Relaxed structures: P63/mmc Hf(10-10) on P4/nmm LiOH(001)

3 cells of Hf(10-10) on 4 of LiOH(001), with [0001] along [110]; the film is strained by +3.8% and −1.3% in the plane and −1.0% along its normal. The learned potential PET-MAD placed the film on the substrate, for up to three pairs of terminations. DFT then relaxed up to 6 Å on each side of the interface, with the rest of the substrate held and the rest of the film rigid, and the same atoms of each slab alone.

The interface (H40Hf30Li40O40), relaxed in r2SCAN+rVV10:
150
Lattice="3.5046 3.5046 0 -7.0091 7.0091 0 0 0 46.08" pbc="T T F"
H 0 1.744 6.55
H -3.505 5.248 6.55
H 0 5.248 6.55
H -3.505 8.753 6.55
O 0.003 1.748 7.506
O -3.501 5.253 7.506
O 0.003 5.253 7.506
O -3.501 8.757 7.506
Li 0.002 3.501 8.347
Li -1.751 5.254 8.345
Li 1.754 5.254 8.345
Li -3.503 7.006 8.347
Li 0.002 7.006 8.347
Li -5.255 8.759 8.345
Li -1.751 8.759 8.345
Li -3.503 10.51 8.347
O -1.749 3.502 9.189
O 1.756 3.502 9.189
O -5.253 7.006 9.189
O -1.749 7.006 9.189
H -1.763 3.493 10.149
H 1.742 3.493 10.149
H -5.268 6.997 10.149
H -1.763 6.997 10.149
H -0.009 1.746 10.625
H -3.513 5.251 10.625
H -0.009 5.251 10.625
H -3.513 8.755 10.625
O 0 1.752 11.585
O -3.505 5.257 11.585
O 0 5.257 11.585
O -3.505 8.761 11.585
Li 0 0 12.427
Li -1.752 1.752 12.427
Li 1.752 1.752 12.427
Li -3.505 3.505 12.427
Li 0 3.505 12.427
Li -5.257 5.257 12.427
Li -1.752 5.257 12.427
Li -3.505 7.009 12.427
O -1.752 3.505 13.27
O 1.752 3.505 13.27
O -5.257 7.009 13.27
O -1.752 7.009 13.27
H -1.752 3.505 14.233
H 1.752 3.505 14.233
H -5.257 7.009 14.233
H -1.752 7.009 14.233
H 0 1.752 14.708
H -3.505 5.257 14.708
H 0 5.257 14.708
H -3.505 8.761 14.708
O 0 1.752 15.672
O -3.505 5.257 15.672
O 0 5.257 15.672
O -3.505 8.761 15.672
Li 0 0 16.514
Li -1.752 1.752 16.514
Li 1.752 1.752 16.514
Li -3.505 3.505 16.514
Li 0 3.505 16.514
Li -5.257 5.257 16.514
Li -1.752 5.257 16.514
Li -3.505 7.009 16.514
O -1.752 3.505 17.356
O 1.752 3.505 17.356
O -5.257 7.009 17.356
O -1.752 7.009 17.356
H -1.752 3.505 18.32
H 1.752 3.505 18.32
H -5.257 7.009 18.32
H -1.752 7.009 18.32
H 0 1.752 18.794
H -3.505 5.257 18.794
H 0 5.257 18.794
H -3.505 8.761 18.794
O 0 1.752 19.758
O -3.505 5.257 19.758
O 0 5.257 19.758
O -3.505 8.761 19.758
Li 0 0 20.6
Li -1.752 1.752 20.6
Li 1.752 1.752 20.6
Li -3.505 3.505 20.6
Li 0 3.505 20.6
Li -5.257 5.257 20.6
Li -1.752 5.257 20.6
Li -3.505 7.009 20.6
O -1.752 3.505 21.443
O 1.752 3.505 21.443
O -5.257 7.009 21.443
O -1.752 7.009 21.443
H 1.685 3.408 22.395
H -1.63 3.627 22.389
H -1.855 6.942 22.395
H -5.279 6.988 22.402
H -3.618 8.655 22.591
H -0.395 1.965 23.016
H -3.293 4.86 23.017
H 0.545 5.805 23.338
O -3.563 8.705 23.547
O -0.072 1.912 23.921
O -3.345 5.186 23.92
O 0.332 5.59 24.252
Li 3.439 3.454 24.389
Li -3.61 6.986 24.444
Li -5.281 8.657 24.445
Li -1.804 8.697 24.384
Li 0.268 3.728 24.78
Li -1.53 5.526 24.78
O -5.345 6.921 25.107
Li -1.47 2.131 25.24
Li -3.128 3.788 25.242
O 1.885 3.04 25.725
O -2.217 7.143 25.723
O -1.293 3.965 25.793
H -5.434 6.83 26.084
H 2.531 3.554 26.314
H -1.704 7.792 26.312
H 0.606 5.858 27.528
Hf 1.52 2.131 27.701
Hf -0.943 4.31 27.679
Hf -3.121 6.774 27.701
Hf -6.098 6.164 28.719
Hf -1.457 1.468 28.757
Hf -3.785 3.795 28.756
Hf 0.325 3.205 30.504
Hf -2.046 5.575 30.504
Hf -4.362 7.898 30.496
Hf -0.268 0.297 31.405
Hf -2.61 2.642 31.385
Hf -4.955 4.983 31.404
Hf 1.479 2.057 33.27
Hf -0.857 4.393 33.27
Hf -3.194 6.73 33.27
Hf -1.44 1.473 34.122
Hf -3.777 3.809 34.122
Hf -6.113 6.146 34.122
Hf 0.306 3.223 35.992
Hf -2.03 5.56 35.992
Hf -4.367 7.896 35.992
Hf -0.273 0.304 36.861
Hf -2.61 2.641 36.861
Hf -4.946 4.977 36.861
Hf 1.477 2.059 38.664
Hf -0.859 4.395 38.664
Hf -3.196 6.731 38.664
Hf -1.439 1.475 39.503
Hf -3.775 3.811 39.503
Hf -6.112 6.148 39.503

The strained slab of P63/mmc Hf(10-10) alone (Hf30), relaxed in r2SCAN+rVV10:
30
Lattice="3.5046 3.5046 0 -7.0091 7.0091 0 0 0 25.6" pbc="T T F"
Hf 1.461 2.029 6.993
Hf -0.876 4.367 6.994
Hf -3.214 6.704 6.994
Hf 2.045 4.951 7.8
Hf -0.292 7.288 7.8
Hf -2.629 9.624 7.8
Hf 0.293 3.198 9.64
Hf -2.044 5.535 9.64
Hf -4.381 7.871 9.64
Hf 3.213 3.783 10.476
Hf 0.877 6.119 10.475
Hf -1.46 8.455 10.475
Hf 1.462 2.031 12.374
Hf -0.875 4.367 12.374
Hf -3.211 6.703 12.374
Hf 2.047 4.951 13.226
Hf -0.289 7.288 13.226
Hf -2.626 9.624 13.226
Hf 0.289 3.197 15.096
Hf -2.048 5.533 15.096
Hf -4.384 7.87 15.096
Hf 3.214 3.783 15.965
Hf 0.877 6.119 15.965
Hf -1.459 8.455 15.965
Hf 1.46 2.033 17.768
Hf -0.877 4.369 17.768
Hf -3.213 6.705 17.768
Hf 2.048 4.954 18.607
Hf -0.288 7.29 18.607
Hf -2.624 9.626 18.607
